Relaxed structures from a DFT study of these cases:
- RuO4 adsorbed on a full inhibitor layer of pivalic acid (bound by tBuCOOH → C5H9O2* + ½ H2; 3.4 per nm²) on bare Cu(111)
- the reaction RuO4 → RuO3* + O* at a full inhibitor layer of pivalic acid (bound by tBuCOOH → C5H9O2* + ½ H2; 3.4 per nm²) on bare Cu(111)
- RuO4 adsorbed on a full inhibitor layer of pivalic acid (bound by tBuCOOH → C5H9O2* + ½ H2; 3.4 per nm²), less one molecule per cell, on bare Cu(111)
- the reaction RuO4 → RuO3* + O* at a full inhibitor layer of pivalic acid (bound by tBuCOOH → C5H9O2* + ½ H2; 3.4 per nm²), less one molecule per cell, on bare Cu(111)

They can include metastable forms and reference structures, such as a clean host or a free molecule. Learned potentials proposed many of the starting structures, and made any amorphous part.

A slab (C25Cu108H45O14Ru, net moment 0.9 μB), relaxed in r2SCAN+rVV10 with the first 54 atoms held:
193
Lattice="13.0813 0 0 -6.5407 11.3288 0 0 0 25" pbc="T T F"
Cu 2.907 0 6
Cu 7.267 0 6
Cu 11.628 0 6
Cu 0.727 1.259 6
Cu 5.087 1.259 6
Cu 9.448 1.259 6
Cu -1.454 2.518 6
Cu 2.907 2.518 6
Cu 7.267 2.518 6
Cu 0.727 3.776 6
Cu 5.087 3.776 6
Cu 9.448 3.776 6
Cu -1.454 5.035 6
Cu 2.907 5.035 6
Cu 7.267 5.035 6
Cu -3.634 6.294 6
Cu 0.727 6.294 6
Cu 5.087 6.294 6
Cu -1.454 7.553 6
Cu 2.907 7.553 6
Cu 7.267 7.553 6
Cu -3.634 8.811 6
Cu 0.727 8.811 6
Cu 5.087 8.811 6
Cu -5.814 10.07 6
Cu -1.453 10.07 6
Cu 2.907 10.07 6
Cu 1.454 0 8.056
Cu 5.814 0 8.056
Cu 10.174 0 8.056
Cu -0.727 1.259 8.056
Cu 3.634 1.259 8.056
Cu 7.994 1.259 8.056
Cu 1.454 2.518 8.056
Cu 5.814 2.518 8.056
Cu 10.174 2.518 8.056
Cu -0.727 3.776 8.056
Cu 3.634 3.776 8.056
Cu 7.994 3.776 8.056
Cu -2.907 5.035 8.056
Cu 1.454 5.035 8.056
Cu 5.814 5.035 8.056
Cu -0.727 6.294 8.056
Cu 3.634 6.294 8.056
Cu 7.994 6.294 8.056
Cu -2.907 7.553 8.056
Cu 1.454 7.553 8.056
Cu 5.814 7.553 8.056
Cu -5.087 8.811 8.056
Cu -0.727 8.811 8.056
Cu 3.634 8.811 8.056
Cu -2.907 10.07 8.056
Cu 1.454 10.07 8.056
Cu 5.814 10.07 8.056
Cu 2.171 1.228 10.116
Cu 6.508 1.251 10.11
Cu 10.896 1.252 10.09
Cu -0.02 2.477 10.119
Cu 8.712 2.522 10.107
Cu 10.909 3.749 10.096
Cu 2.171 3.757 10.068
Cu 6.518 3.76 10.119
Cu -0.013 5.024 10.126
Cu 4.363 5.018 10.079
Cu 8.713 5.016 10.103
Cu -2.182 6.296 10.096
Cu 2.162 6.289 10.068
Cu 6.552 6.297 10.11
Cu -0.012 7.525 10.116
Cu 4.372 7.538 10.119
Cu 8.687 7.547 10.102
Cu -2.165 8.799 10.116
Cu 2.169 8.806 10.053
Cu 4.364 10.029 10.089
Cu -4.37 10.058 10.096
Cu -0.02 10.087 10.105
Cu 2.155 11.327 10.081
Cu 6.536 11.311 10.1
Cu 4.354 2.491 10.155
Cu 6.529 8.795 10.162
Cu -2.185 11.306 10.166
Cu 2.931 5.095 12.03
Cu 0.776 8.817 12.035
Cu 9.455 1.221 12.087
Cu 2.895 2.474 12.12
Cu 7.28 2.519 12.109
Cu 0.617 3.755 12.089
Cu 9.439 3.768 12.131
Cu -1.49 5.021 12.111
Cu -3.65 6.32 12.071
Cu 5.072 6.333 12.128
Cu 2.887 7.586 12.069
Cu -3.618 8.779 12.079
Cu 2.884 10.066 12.078
Cu 7.248 10.058 12.138
Cu 5.025 11.289 12.068
Cu 0.665 1.201 12.179
Cu 5.07 1.237 12.242
Cu 11.562 2.434 12.205
Cu 7.334 5.03 12.158
Cu 0.721 6.291 12.208
Cu -1.463 7.5 12.192
Cu 5.031 8.821 12.24
Cu -1.424 10.002 12.206
Cu -3.599 11.258 12.157
Cu 0.731 11.321 12.151
Cu 4.984 3.717 12.259
Cu 7.299 7.583 12.26
O 5.843 5.046 13.263
O 1.383 2.574 13.515
O 1.902 5.571 13.66
O 7.519 1.233 13.809
O 10.338 4.503 13.843
O -5.936 10.999 13.897
O -0.807 7.489 14.097
O -0.803 9.727 14.067
O -3.726 11.236 14.116
O 11.36 2.56 14.228
Ru 2.536 3.896 14.237
O 7.099 7.691 14.228
O 5.05 8.595 14.2
O 5.343 1.4 14.261
C 6.531 1.461 14.626
C 10.941 3.672 14.623
C -0.496 8.613 14.591
C -4.882 11.19 14.6
H 2.235 8.66 14.745
C 5.997 7.978 14.777
H 1.547 10.286 14.915
H 8.22 3.477 15.105
H 4.899 5.67 15.209
H 6.538 3.988 15.319
H 0.065 4.917 15.302
C 1.691 9.331 15.42
O 3.593 3.691 15.508
H 3.679 6.895 15.597
H -2.131 6.255 15.651
H 1.181 6.686 15.725
C 7.352 3.414 15.766
H 8.959 1.153 15.899
H 0.138 3.241 15.873
C 4.589 6.405 15.949
C 0.364 8.686 15.852
H -0.294 1.151 15.987
C 6.931 1.956 16.012
C -1.826 4.134 16.044
H 7.316 6 16.04
C -0.292 4.223 16.064
H -5.032 9.109 16.123
H 5.918 10.762 16.055
C -5.05 11.29 16.105
C 5.708 7.429 16.186
H 3.37 1.018 16.254
H 9.522 5.416 16.257
C -2.474 5.484 16.339
H 2.324 9.489 16.295
C 0.027 0.214 16.443
H 1.956 2.055 16.448
C 0.675 7.326 16.448
H -0.718 10.477 16.437
H -3.468 9.854 16.455
C 8.105 1.16 16.576
C -4.542 9.938 16.631
C 2.368 1.071 16.671
H 4.943 2.545 16.651
H 7.608 3.868 16.726
H 4.431 9.111 16.697
H 7.816 0.136 16.785
H 11.071 2.096 16.807
C 6.919 6.706 16.765
H -0.23 6.828 16.784
H 4.37 5.882 16.882
C -0.399 9.533 16.873
C 5.778 1.95 17.008
H 0.049 4.576 17.039
H 7.719 7.389 17.045
C 10.808 3.113 17.089
H 5.425 0.942 17.22
H 9.733 3.169 17.241
C 5.198 8.491 17.159
H -1.29 8.996 17.211
H 1.334 7.458 17.31
H -2.231 5.783 17.362
H -0.101 0.285 17.526
H 8.409 1.61 17.521
H 5.999 9.133 17.52
H 6.615 6.157 17.66
H 0.225 9.728 17.748
H -4.732 9.863 17.704
H 2.426 0.972 17.758
H 6.134 2.381 17.948
H -1.786 3.347 18.038
H 4.758 7.986 18.023

A slab (C20Cu108H36O12Ru), relaxed in r2SCAN+rVV10 with the first 54 atoms held:
177
Lattice="13.0813 0 0 -6.5407 11.3288 0 0 0 25" pbc="T T F"
Cu 2.907 0 6
Cu 7.267 0 6
Cu 11.628 0 6
Cu 0.727 1.259 6
Cu 5.087 1.259 6
Cu 9.448 1.259 6
Cu -1.454 2.518 6
Cu 2.907 2.518 6
Cu 7.267 2.518 6
Cu 0.727 3.776 6
Cu 5.087 3.776 6
Cu 9.448 3.776 6
Cu -1.454 5.035 6
Cu 2.907 5.035 6
Cu 7.267 5.035 6
Cu -3.634 6.294 6
Cu 0.727 6.294 6
Cu 5.087 6.294 6
Cu -1.454 7.553 6
Cu 2.907 7.553 6
Cu 7.267 7.553 6
Cu -3.634 8.811 6
Cu 0.727 8.811 6
Cu 5.087 8.811 6
Cu -5.814 10.07 6
Cu -1.453 10.07 6
Cu 2.907 10.07 6
Cu 1.454 0 8.056
Cu 5.814 0 8.056
Cu 10.174 0 8.056
Cu -0.727 1.259 8.056
Cu 3.634 1.259 8.056
Cu 7.994 1.259 8.056
Cu 1.454 2.518 8.056
Cu 5.814 2.518 8.056
Cu 10.174 2.518 8.056
Cu -0.727 3.776 8.056
Cu 3.634 3.776 8.056
Cu 7.994 3.776 8.056
Cu -2.907 5.035 8.056
Cu 1.454 5.035 8.056
Cu 5.814 5.035 8.056
Cu -0.727 6.294 8.056
Cu 3.634 6.294 8.056
Cu 7.994 6.294 8.056
Cu -2.907 7.553 8.056
Cu 1.454 7.553 8.056
Cu 5.814 7.553 8.056
Cu -5.087 8.811 8.056
Cu -0.727 8.811 8.056
Cu 3.634 8.811 8.056
Cu -2.907 10.07 8.056
Cu 1.454 10.07 8.056
Cu 5.814 10.07 8.056
Cu 2.161 1.231 10.116
Cu 6.542 1.254 10.094
Cu 10.911 1.271 10.109
Cu 4.358 2.518 10.096
Cu 8.691 2.504 10.107
Cu 10.906 3.75 10.088
Cu 2.145 3.753 10.1
Cu 6.536 3.753 10.146
Cu 0.009 5.01 10.086
Cu 4.367 5.011 10.12
Cu 8.71 5.03 10.098
Cu -2.201 6.277 10.09
Cu 2.184 6.295 10.1
Cu 6.518 6.262 10.075
Cu -4.35 7.545 10.081
Cu 4.339 7.538 10.132
Cu -0.003 7.556 10.1
Cu -2.203 8.807 10.105
Cu 2.166 8.787 10.125
Cu 6.52 8.818 10.077
Cu 0.007 10.041 10.096
Cu 4.357 10.043 10.098
Cu -4.366 10.065 10.145
Cu -6.536 11.324 10.125
Cu -2.206 11.323 10.094
Cu 2.173 11.316 10.07
Cu -0.006 2.499 10.17
Cu 7.26 7.536 11.961
Cu 5.112 1.236 12.078
Cu 9.437 1.213 12.1
Cu 2.906 2.518 12.08
Cu 9.458 3.732 12.07
Cu -1.466 5.045 12.051
Cu 2.883 5.018 12.076
Cu 7.272 4.981 12.147
Cu 0.691 6.284 12.087
Cu -1.469 7.534 12.102
Cu -1.451 10.06 12.086
Cu 2.891 10.089 12.082
Cu 0.725 11.307 12.093
Cu 5.047 11.314 12.106
Cu 2.967 0.028 12.197
Cu 0.721 1.234 12.195
Cu 7.289 2.466 12.225
Cu 11.588 2.495 12.224
Cu 5.058 3.746 12.204
Cu 0.739 3.782 12.21
Cu 5.036 6.238 12.165
Cu -3.58 6.257 12.195
Cu 2.841 7.52 12.204
Cu -3.576 8.803 12.212
Cu 0.674 8.804 12.22
Cu 5.024 8.854 12.193
Cu 7.23 10.073 12.174
O 8.068 6.126 13.541
O 5.704 7.524 13.48
O -5.046 8.848 13.528
O 0.767 0.873 14.115
O -1.571 3.039 14.123
O 5.257 3.796 14.149
O 0.405 4.096 14.129
O 2.81 7.777 14.142
O 2.888 0.155 14.154
O 7.19 2.66 14.175
O 0.903 8.952 14.169
Ru 7.244 7.474 14.615
C 1.782 0.403 14.711
C 6.232 3.258 14.748
C -0.699 3.785 14.663
C 1.957 8.511 14.717
H -1.83 6.203 14.95
H 10.03 4.944 15.219
H 3.887 10.238 15.307
H 2.317 11.065 15.397
C -2.186 5.444 15.657
H 0.477 5.959 15.914
C 2.98 10.358 15.906
C -1.069 4.438 15.996
H 6.527 10.108 16.041
C 2.28 9 16.126
C 1.652 0.168 16.214
H 12.578 0.469 16.218
H -4.049 9.494 16.198
H 5.133 1.401 16.298
H 8.412 3.172 16.342
C 6.246 3.282 16.275
O 7.193 7.43 16.283
H 4.161 7.918 16.271
H 6.888 1.207 16.393
H 7.774 4.823 16.448
H 0.319 9.887 16.431
H 1.272 2.294 16.475
H 10.687 2.795 16.504
H 4.151 3.842 16.472
H 5.266 5.207 16.497
H -2.856 10.767 16.473
C -6.317 11.052 16.538
C 0.121 5.183 16.594
H -2.505 5.958 16.568
H 2.967 1.84 16.69
C 6.049 1.823 16.719
C -3.878 10.455 16.688
C 7.611 3.787 16.751
C 5.131 4.172 16.817
H 0.957 4.513 16.8
C 3.233 8.036 16.831
C 1.938 1.527 16.872
H 2.78 7.049 16.945
C 1 9.202 16.936
H 3.265 10.782 16.872
C -1.605 3.385 16.968
H 0.479 8.255 17.089
H -0.813 2.707 17.293
H -0.181 5.654 17.533
H 6.666 10.893 17.614
H 5.98 1.776 17.808
H 7.655 3.745 17.842
H 3.472 8.421 17.825
H -3.983 10.309 17.765
H -2.013 3.879 17.853
H 5.147 4.148 17.909
H 1.251 9.615 17.916
H 1.787 1.454 17.952

A slab (C20Cu108H36O12Ru), relaxed in r2SCAN+rVV10 with the first 54 atoms held:
177
Lattice="13.0813 0 0 -6.5407 11.3288 0 0 0 25" pbc="T T F"
Cu 2.907 0 6
Cu 7.267 0 6
Cu 11.628 0 6
Cu 0.727 1.259 6
Cu 5.087 1.259 6
Cu 9.448 1.259 6
Cu -1.454 2.518 6
Cu 2.907 2.518 6
Cu 7.267 2.518 6
Cu 0.727 3.776 6
Cu 5.087 3.776 6
Cu 9.448 3.776 6
Cu -1.454 5.035 6
Cu 2.907 5.035 6
Cu 7.267 5.035 6
Cu -3.634 6.294 6
Cu 0.727 6.294 6
Cu 5.087 6.294 6
Cu -1.454 7.553 6
Cu 2.907 7.553 6
Cu 7.267 7.553 6
Cu -3.634 8.811 6
Cu 0.727 8.811 6
Cu 5.087 8.811 6
Cu -5.814 10.07 6
Cu -1.453 10.07 6
Cu 2.907 10.07 6
Cu 1.454 0 8.056
Cu 5.814 0 8.056
Cu 10.174 0 8.056
Cu -0.727 1.259 8.056
Cu 3.634 1.259 8.056
Cu 7.994 1.259 8.056
Cu 1.454 2.518 8.056
Cu 5.814 2.518 8.056
Cu 10.174 2.518 8.056
Cu -0.727 3.776 8.056
Cu 3.634 3.776 8.056
Cu 7.994 3.776 8.056
Cu -2.907 5.035 8.056
Cu 1.454 5.035 8.056
Cu 5.814 5.035 8.056
Cu -0.727 6.294 8.056
Cu 3.634 6.294 8.056
Cu 7.994 6.294 8.056
Cu -2.907 7.553 8.056
Cu 1.454 7.553 8.056
Cu 5.814 7.553 8.056
Cu -5.087 8.811 8.056
Cu -0.727 8.811 8.056
Cu 3.634 8.811 8.056
Cu -2.907 10.07 8.056
Cu 1.454 10.07 8.056
Cu 5.814 10.07 8.056
Cu 4.36 0.012 10.107
Cu 2.153 1.247 10.114
Cu 6.531 1.239 10.075
Cu 10.895 1.245 10.067
Cu -0.008 2.492 10.101
Cu 4.35 2.504 10.144
Cu 8.698 2.502 10.079
Cu 2.177 3.741 10.097
Cu -2.179 3.787 10.101
Cu 6.522 3.759 10.139
Cu -0.024 5.017 10.091
Cu 4.36 5.019 10.137
Cu 8.708 5.028 10.096
Cu -2.184 6.275 10.146
Cu 2.176 6.296 10.094
Cu 6.514 6.263 10.084
Cu -4.348 7.543 10.079
Cu -0.026 7.536 10.099
Cu 4.34 7.535 10.14
Cu -2.193 8.783 10.122
Cu 2.19 8.792 10.121
Cu 6.519 8.817 10.073
Cu 0.002 10.049 10.065
Cu 4.338 10.038 10.126
Cu -4.359 10.068 10.119
Cu -6.534 11.318 10.123
Cu 2.189 11.296 10.101
Cu 7.259 7.544 11.967
Cu 2.959 0.021 12.116
Cu 9.458 1.241 12.092
Cu 7.321 2.457 12.111
Cu 11.584 2.488 12.097
Cu 9.443 3.71 12.085
Cu 0.699 3.768 12.094
Cu 2.846 5.004 12.096
Cu -3.615 6.26 12.143
Cu 0.692 6.251 12.078
Cu 0.69 8.797 12.087
Cu -1.427 10.068 12.077
Cu 0.745 11.264 12.071
Cu 5.044 11.327 12.092
Cu 5.157 1.242 12.165
Cu 0.633 1.273 12.194
Cu 2.856 2.526 12.175
Cu 5.032 3.801 12.216
Cu -1.469 4.977 12.218
Cu 7.258 4.968 12.171
Cu 5.026 6.271 12.2
Cu 2.812 7.504 12.203
Cu -1.451 7.552 12.206
Cu -3.586 8.842 12.176
Cu 5.064 8.845 12.176
Cu 2.878 10.066 12.22
Cu 7.239 10.111 12.17
O 8.077 6.159 13.526
O 5.742 7.559 13.523
O -5.013 8.92 13.521
O 2.99 1.261 13.829
O 6.233 1.699 13.869
O 0.794 1.085 14.19
O 5.336 3.717 14.203
O -1.584 5.167 14.172
O -1.569 7.409 14.157
O 2.746 7.652 14.163
O 2.985 9.88 14.169
C 1.973 1.04 14.598
C 6.026 2.746 14.592
Ru 7.326 7.535 14.625
C 3.014 8.747 14.735
C -1.555 6.292 14.75
H 8.611 2.086 14.981
H 8.444 3.86 14.962
C 8.263 2.953 15.548
H -3.511 10.064 15.581
H -2.255 11.31 15.558
H 5.427 9.38 15.689
C 6.773 2.809 15.919
C 2.291 0.726 16.048
H 0.746 6.576 15.972
H 4.598 6.912 16.026
H 6.843 0.643 16.089
H 3.638 2.441 16.105
H 0.26 4.884 16.14
H 4.348 10.698 16.147
C -3.158 10.976 16.07
H 6.514 4.948 16.21
C 3.421 8.727 16.208
C -1.398 6.289 16.268
O 7.414 7.534 16.292
H -1.054 8.434 16.404
C 4.62 9.666 16.369
H -5.843 10.622 16.352
H 8.849 3.024 16.466
H -2.132 4.257 16.471
C 0.072 5.897 16.501
H 2.945 6.632 16.565
C 3.793 7.311 16.645
H 0.239 0.957 16.731
C 6.586 1.507 16.703
C 2.8 2.035 16.672
H 2.008 2.788 16.696
C 6.329 4.014 16.742
H 9.708 5.5 16.71
H -2.728 7.949 16.686
H 1.969 10.265 16.713
C 1.051 0.231 16.782
C -2.326 5.245 16.889
C -1.686 7.668 16.853
H 1.365 8.613 16.939
H 5.559 1.393 17.05
H 5.264 3.968 16.977
C 2.241 9.258 17.033
H -2.908 10.731 17.105
H 5.007 9.604 17.389
H 7.239 1.52 17.578
H 0.303 5.941 17.568
H 3.124 1.848 17.698
H 6.888 4.041 17.679
H 4.134 7.328 17.682
H 1.297 0.051 17.83
H -1.507 7.651 17.931
H -2.165 5.21 17.969
H 2.523 9.295 18.088

A slab (C20Cu108H36O12Ru), relaxed in r2SCAN+rVV10 with the first 54 atoms held:
177
Lattice="13.0813 0 0 -6.5407 11.3288 0 0 0 25" pbc="T T F"
Cu 2.907 0 6
Cu 7.267 0 6
Cu 11.628 0 6
Cu 0.727 1.259 6
Cu 5.087 1.259 6
Cu 9.448 1.259 6
Cu -1.454 2.518 6
Cu 2.907 2.518 6
Cu 7.267 2.518 6
Cu 0.727 3.776 6
Cu 5.087 3.776 6
Cu 9.448 3.776 6
Cu -1.454 5.035 6
Cu 2.907 5.035 6
Cu 7.267 5.035 6
Cu -3.634 6.294 6
Cu 0.727 6.294 6
Cu 5.087 6.294 6
Cu -1.454 7.553 6
Cu 2.907 7.553 6
Cu 7.267 7.553 6
Cu -3.634 8.811 6
Cu 0.727 8.811 6
Cu 5.087 8.811 6
Cu -5.814 10.07 6
Cu -1.453 10.07 6
Cu 2.907 10.07 6
Cu 1.454 0 8.056
Cu 5.814 0 8.056
Cu 10.174 0 8.056
Cu -0.727 1.259 8.056
Cu 3.634 1.259 8.056
Cu 7.994 1.259 8.056
Cu 1.454 2.518 8.056
Cu 5.814 2.518 8.056
Cu 10.174 2.518 8.056
Cu -0.727 3.776 8.056
Cu 3.634 3.776 8.056
Cu 7.994 3.776 8.056
Cu -2.907 5.035 8.056
Cu 1.454 5.035 8.056
Cu 5.814 5.035 8.056
Cu -0.727 6.294 8.056
Cu 3.634 6.294 8.056
Cu 7.994 6.294 8.056
Cu -2.907 7.553 8.056
Cu 1.454 7.553 8.056
Cu 5.814 7.553 8.056
Cu -5.087 8.811 8.056
Cu -0.727 8.811 8.056
Cu 3.634 8.811 8.056
Cu -2.907 10.07 8.056
Cu 1.454 10.07 8.056
Cu 5.814 10.07 8.056
Cu -0.005 0.007 10.094
Cu 2.156 1.229 10.118
Cu 6.539 1.265 10.096
Cu 10.905 1.29 10.109
Cu 4.357 2.516 10.092
Cu 8.688 2.505 10.115
Cu 2.15 3.75 10.096
Cu 10.897 3.755 10.098
Cu 0.019 5.008 10.081
Cu 4.373 5.009 10.112
Cu 8.697 5.006 10.063
Cu -2.175 6.289 10.073
Cu 2.19 6.294 10.098
Cu 6.539 6.277 10.116
Cu 4.337 7.54 10.123
Cu 8.703 7.548 10.101
Cu -0.015 7.558 10.134
Cu -2.187 8.795 10.106
Cu 2.17 8.787 10.122
Cu 6.524 8.797 10.086
Cu -4.352 10.049 10.121
Cu 0.009 10.043 10.092
Cu 4.36 10.055 10.091
Cu -2.205 11.321 10.088
Cu 2.173 11.321 10.066
Cu -0.006 2.497 10.193
Cu 6.533 3.771 10.166
Cu -1.422 5.018 12.039
Cu 9.482 6.194 12.007
Cu 11.594 0.012 12.088
Cu 5.096 1.235 12.081
Cu 9.442 1.229 12.103
Cu 2.913 2.494 12.077
Cu 9.453 3.728 12.106
Cu 2.895 5.006 12.07
Cu 5.045 6.209 12.147
Cu 0.714 6.278 12.088
Cu -1.434 10.083 12.066
Cu 2.895 10.109 12.075
Cu 7.249 10.083 12.069
Cu 0.729 11.315 12.089
Cu 0.726 1.216 12.233
Cu 7.278 2.461 12.229
Cu 5.059 3.735 12.209
Cu 0.766 3.768 12.21
Cu 7.289 5.018 12.201
Cu -1.442 7.522 12.212
Cu 2.867 7.521 12.211
Cu 7.282 7.623 12.19
Cu -3.625 8.803 12.18
Cu 0.703 8.816 12.206
Cu 5.024 8.907 12.184
Cu -3.594 11.311 12.177
Cu 11.601 2.505 12.266
O 5.7 7.541 13.242
O 8.593 5.564 13.653
O -2.687 7.904 13.726
O 0.55 4.034 14.142
O -3.701 11.147 14.125
O 0.801 0.747 14.151
O 7.202 2.632 14.176
O -1.467 3.059 14.173
O 5.305 3.825 14.151
O 2.759 7.737 14.151
O 0.894 8.977 14.152
Ru 8.724 7.356 14.278
C 1.81 0.239 14.727
C 6.288 3.297 14.747
C -0.543 3.741 14.71
C 1.927 8.502 14.714
H -1.522 6.189 15.133
H 3.852 10.242 15.323
H -2.793 4.976 15.383
H 2.272 11.054 15.393
O 7.771 7.949 15.506
C -1.898 5.422 15.816
C 2.935 10.355 15.909
H 0.781 5.809 15.982
C -0.824 4.354 16.085
C 2.247 8.99 16.124
H 1.304 2.325 16.226
H 8.552 3.363 16.203
H 7.896 5.005 16.221
C 1.804 0.214 16.252
H 12.721 0.396 16.35
H 3.038 2.012 16.285
C 6.381 3.443 16.266
H 5.39 5.373 16.345
H 4.13 7.916 16.255
H 0.284 9.871 16.433
H -2.653 10.948 16.433
H 7.027 1.38 16.515
H -3.794 9.605 16.533
H 6.772 10.058 16.463
H 5.27 1.588 16.58
H 10.864 2.769 16.592
H 4.297 4.007 16.555
C 7.767 3.996 16.616
C 2.065 1.674 16.651
C 0.414 5.038 16.661
H 1.23 4.338 16.839
C 5.295 4.38 16.788
H -2.167 5.914 16.756
C 3.21 8.036 16.827
C -3.632 10.648 16.806
C -6.111 11.092 16.754
C 6.226 2.035 16.86
C 0.962 9.178 16.93
H 3.204 10.782 16.879
C -1.382 3.302 17.045
H 2.763 7.049 16.958
H 0.44 8.227 17.062
H -0.621 2.574 17.329
H 0.153 5.508 17.613
H 2.053 1.772 17.74
H 7.877 4.034 17.702
H 3.459 8.434 17.814
H -6.137 11.149 17.845
H 5.387 4.473 17.872
H 1.206 9.572 17.919
H -3.626 10.718 17.896
H 6.266 2.094 17.95
H -1.734 3.794 17.955

A slab (C20Cu108H36O12Ru, net moment 1.1 μB), relaxed in r2SCAN+rVV10 with the first 54 atoms held:
177
Lattice="13.0813 0 0 -6.5407 11.3288 0 0 0 25" pbc="T T F"
Cu 2.907 0 6
Cu 7.267 0 6
Cu 11.628 0 6
Cu 0.727 1.259 6
Cu 5.087 1.259 6
Cu 9.448 1.259 6
Cu -1.454 2.518 6
Cu 2.907 2.518 6
Cu 7.267 2.518 6
Cu 0.727 3.776 6
Cu 5.087 3.776 6
Cu 9.448 3.776 6
Cu -1.454 5.035 6
Cu 2.907 5.035 6
Cu 7.267 5.035 6
Cu -3.634 6.294 6
Cu 0.727 6.294 6
Cu 5.087 6.294 6
Cu -1.454 7.553 6
Cu 2.907 7.553 6
Cu 7.267 7.553 6
Cu -3.634 8.811 6
Cu 0.727 8.811 6
Cu 5.087 8.811 6
Cu -5.814 10.07 6
Cu -1.453 10.07 6
Cu 2.907 10.07 6
Cu 1.454 0 8.056
Cu 5.814 0 8.056
Cu 10.174 0 8.056
Cu -0.727 1.259 8.056
Cu 3.634 1.259 8.056
Cu 7.994 1.259 8.056
Cu 1.454 2.518 8.056
Cu 5.814 2.518 8.056
Cu 10.174 2.518 8.056
Cu -0.727 3.776 8.056
Cu 3.634 3.776 8.056
Cu 7.994 3.776 8.056
Cu -2.907 5.035 8.056
Cu 1.454 5.035 8.056
Cu 5.814 5.035 8.056
Cu -0.727 6.294 8.056
Cu 3.634 6.294 8.056
Cu 7.994 6.294 8.056
Cu -2.907 7.553 8.056
Cu 1.454 7.553 8.056
Cu 5.814 7.553 8.056
Cu -5.087 8.811 8.056
Cu -0.727 8.811 8.056
Cu 3.634 8.811 8.056
Cu -2.907 10.07 8.056
Cu 1.454 10.07 8.056
Cu 5.814 10.07 8.056
Cu 13.076 0.005 10.095
Cu 2.156 1.23 10.116
Cu 6.539 1.264 10.095
Cu 10.906 1.288 10.109
Cu 4.356 2.515 10.091
Cu 8.688 2.503 10.116
Cu 2.15 3.75 10.096
Cu 10.895 3.754 10.099
Cu 0.019 5.007 10.081
Cu 4.373 5.01 10.112
Cu 8.696 5.004 10.062
Cu -2.172 6.289 10.072
Cu 2.19 6.294 10.098
Cu 6.54 6.278 10.117
Cu 4.337 7.539 10.124
Cu 8.705 7.549 10.1
Cu -0.016 7.556 10.136
Cu -2.188 8.793 10.108
Cu 2.17 8.786 10.121
Cu 6.523 8.797 10.087
Cu -4.353 10.049 10.121
Cu 0.008 10.042 10.093
Cu 4.36 10.053 10.093
Cu -2.205 11.319 10.088
Cu 2.173 11.32 10.066
Cu -0.006 2.496 10.193
Cu 6.532 3.769 10.164
Cu -1.422 5.014 12.037
Cu 9.484 6.19 12
Cu 11.594 0.008 12.09
Cu 5.096 1.233 12.08
Cu 9.441 1.225 12.104
Cu 2.912 2.495 12.076
Cu 9.45 3.726 12.109
Cu 2.895 5.006 12.069
Cu 5.045 6.208 12.149
Cu 0.714 6.277 12.087
Cu -1.434 10.08 12.071
Cu 2.898 10.105 12.075
Cu 7.251 10.082 12.073
Cu 0.729 11.311 12.089
Cu 0.725 1.216 12.232
Cu 7.276 2.458 12.229
Cu 5.058 3.733 12.206
Cu 0.765 3.767 12.21
Cu 7.283 5.015 12.196
Cu -1.445 7.518 12.219
Cu 2.869 7.52 12.21
Cu 7.294 7.62 12.189
Cu -3.624 8.813 12.182
Cu 0.705 8.813 12.205
Cu 5.031 8.901 12.188
Cu -3.595 11.317 12.173
Cu 11.599 2.503 12.266
O 5.714 7.535 13.241
O 8.581 5.542 13.653
O -2.661 7.972 13.72
O 0.8 0.731 14.145
O 5.299 3.821 14.149
O 0.547 4.036 14.141
O 2.766 7.738 14.149
O 0.903 8.981 14.149
O -3.681 11.177 14.121
O 7.194 2.626 14.176
O -1.472 3.064 14.171
Ru 8.755 7.325 14.26
C 1.82 0.246 14.722
C 6.282 3.295 14.746
C -0.547 3.745 14.708
C 1.937 8.507 14.711
H -1.535 6.191 15.128
H 3.863 10.245 15.319
H -2.802 4.973 15.388
H 2.283 11.059 15.388
O 7.836 8.022 15.481
C -1.906 5.425 15.815
C 2.945 10.359 15.905
H 0.772 5.819 15.978
C -0.828 4.359 16.082
C 2.256 8.995 16.121
C 1.817 0.226 16.247
H 1.312 2.337 16.208
H 8.546 3.373 16.197
H 7.884 5.014 16.221
H 3.047 2.026 16.274
C 6.375 3.446 16.264
H 5.382 5.375 16.337
H 4.143 7.927 16.256
H 12.733 0.4 16.35
H 0.292 9.874 16.427
H -2.638 10.969 16.426
H 7.023 1.384 16.52
H -3.776 9.623 16.532
H 6.793 10.065 16.465
H 5.266 1.591 16.584
C 2.074 1.69 16.639
H 10.862 2.772 16.592
H 4.289 4.009 16.551
C 7.759 4.002 16.613
C 0.408 5.046 16.657
H 1.227 4.348 16.832
C 5.287 4.383 16.783
H -2.172 5.919 16.754
C 3.219 8.04 16.823
C -3.615 10.666 16.802
C -6.095 11.1 16.754
C 6.221 2.04 16.863
H 2.774 7.05 16.945
C 0.971 9.184 16.926
H 3.214 10.787 16.874
C -1.382 3.305 17.043
H 0.45 8.233 17.061
H -0.619 2.578 17.323
H 0.148 5.514 17.609
H 2.058 1.792 17.727
H 7.871 4.04 17.699
H 3.459 8.432 17.814
H -6.117 11.162 17.845
H 5.379 4.48 17.867
H 1.215 9.581 17.914
H -3.608 10.742 17.892
H 6.261 2.103 17.953
H -1.732 3.796 17.954
